Relaxed structures: Pd3NiSe4

In Pd3NiSe4, one Pd atom in 12 (site 1 of 2) was replaced by Cr, Sb or Bi. All runs used one cell of 32 atoms, in which the atoms and the lattice relaxed.

Cr substituting for Pd (site 1 of 2) in Pd3NiSe4 (P42/m), 1 in 12, spin-polarized, relaxed in r2SCAN:
{"group": "I-4", "cell": {"a": 9.535, "c": 13.734}, "sites": [["Cr", "2b", 0, 0, 0.5], ["Ni", "8g", 0.2481, 0.7491, 0.1255], ["Pd", "2a", 0, 0, 0], ["Pd", "4e", 0, 0, 0.2504], ["Pd", "8g", 0.0961, 0.6412, 0.8749], ["Pd", "8g", 0.0996, 0.639, 0.375], ["Se", "8g", 0.0687, 0.2501, 0.2628], ["Se", "8g", 0.0696, 0.2545, 0.4877], ["Se", "8g", 0.0707, 0.2502, 0.7617], ["Se", "8g", 0.0711, 0.2488, 0.9868]]}

Cr substituting for Pd (site 1 of 2) in Pd3NiSe4 (P42/m), 1 in 12, spin-polarized, relaxed in PBEsol:
{"group": "I-4", "cell": {"a": 9.418, "c": 13.645}, "sites": [["Cr", "2b", 0, 0, 0.5], ["Ni", "8g", 0.2488, 0.2512, 0.3746], ["Pd", "2a", 0, 0, 0], ["Pd", "4e", 0, 0, 0.2507], ["Pd", "8g", 0.0977, 0.6382, 0.8749], ["Pd", "8g", 0.1004, 0.6369, 0.3751], ["Se", "8g", 0.0677, 0.2504, 0.263], ["Se", "8g", 0.0682, 0.253, 0.4875], ["Se", "8g", 0.0697, 0.2506, 0.7624], ["Se", "8g", 0.0701, 0.2495, 0.9865]]}

Sb substituting for Pd (site 1 of 2) in Pd3NiSe4 (P42/m), 1 in 12, relaxed in r2SCAN:
32
Lattice="-6.771 6.8023 0 6.789 6.8203 0 -0.009 -6.8113 -6.9011" pbc="T T T"
Ni 0.034 -3.359 -6.884
Pd -3.062 -1.813 -6.872
Pd 3.622 -1.807 -6.883
Pd -3.648 1.817 -6.883
Pd 3.036 1.822 -6.872
Ni -0.061 3.369 -6.884
Sb -0.004 6.816 -5.86
Se -1.198 -2.174 -5.317
Se 1.171 2.184 -5.317
Se -5.461 2.334 -5.323
Se -1.337 4.478 -5.323
Pd -0.013 0.005 -5.141
Se 2.152 -1.198 -4.959
Se -2.179 1.207 -4.959
Se 4.477 1.312 -4.969
Se 2.285 5.518 -4.969
Ni 3.368 0.026 -3.409
Pd -1.803 3.075 -3.392
Pd 5.015 3.125 -3.427
Pd -4.994 3.737 -3.392
Pd 1.747 3.705 -3.427
Ni 3.394 6.804 -3.409
Se 2.149 5.595 -1.871
Se -2.158 8.038 -1.871
Se -2.222 1.222 -1.85
Se -4.576 5.591 -1.85
Pd -0.004 6.816 -1.664
Pd -0.013 0.005 -1.638
Se 1.239 2.217 -1.539
Se -1.206 4.626 -1.538
Se 5.523 4.613 -1.539
Se 1.197 9.006 -1.538

Sb substituting for Pd (site 1 of 2) in Pd3NiSe4 (P42/m), 1 in 12, relaxed in PBEsol:
32
Lattice="-6.6835 6.723 0 6.6977 6.7372 0 -0.0071 -6.7301 -6.8687" pbc="T T T"
Ni 0.032 -3.324 -6.85
Pd 3.546 -1.805 -6.853
Pd -3.573 1.814 -6.853
Ni -0.059 3.333 -6.85
Pd -3.053 -1.811 -6.838
Pd 3.027 1.821 -6.838
Sb -0.006 6.735 -5.87
Se -1.191 -2.146 -5.295
Se 1.164 2.156 -5.295
Se -5.375 2.31 -5.305
Se -1.335 4.423 -5.305
Pd -0.013 0.005 -5.114
Se 2.121 -1.197 -4.928
Se -2.148 1.206 -4.928
Se 4.423 1.303 -4.936
Se 2.249 5.444 -4.936
Pd -1.789 3.068 -3.371
Pd 4.947 3.108 -3.411
Pd 1.724 3.639 -3.411
Pd -4.921 3.665 -3.371
Ni -3.353 6.743 -3.393
Ni 3.341 6.727 -3.393
Se 2.111 5.52 -1.867
Se -2.123 7.95 -1.867
Se -2.19 1.217 -1.848
Se -4.52 5.516 -1.848
Pd -0.013 0.005 -1.656
Pd -0.006 6.735 -1.632
Se 1.23 2.183 -1.527
Se -1.201 4.575 -1.52
Se 5.442 4.563 -1.527
Se 1.188 8.895 -1.52

Bi substituting for Pd (site 1 of 2) in Pd3NiSe4 (P42/m), 1 in 12, relaxed in r2SCAN:
{"group": "I-4", "cell": {"a": 9.719, "c": 13.631}, "sites": [["Bi", "2a", 0, 0, 0], ["Ni", "8g", 0.2384, 0.2515, 0.3728], ["Pd", "2b", 0, 0, 0.5], ["Pd", "4e", 0, 0, 0.2349], ["Pd", "8g", 0.0856, 0.3523, 0.6271], ["Pd", "8g", 0.1009, 0.3661, 0.125], ["Se", "8g", 0.0671, 0.7491, 0.2354], ["Se", "8g", 0.0755, 0.7574, 0.5138], ["Se", "8g", 0.0758, 0.7184, 0.0129], ["Se", "8g", 0.0759, 0.7518, 0.7441]]}

Bi substituting for Pd (site 1 of 2) in Pd3NiSe4 (P42/m), 1 in 12, relaxed in PBEsol:
{"group": "I-4", "cell": {"a": 9.607, "c": 13.547}, "sites": [["Bi", "2a", 0, 0, 0], ["Ni", "8g", 0.2376, 0.2516, 0.3726], ["Pd", "2b", 0, 0, 0.5], ["Pd", "4e", 0, 0, 0.2334], ["Pd", "8g", 0.0863, 0.3546, 0.6277], ["Pd", "8g", 0.1023, 0.3698, 0.125], ["Se", "8g", 0.0653, 0.7489, 0.2347], ["Se", "8g", 0.0747, 0.7573, 0.5143], ["Se", "8g", 0.075, 0.7167, 0.0135], ["Se", "8g", 0.0755, 0.7522, 0.744]]}
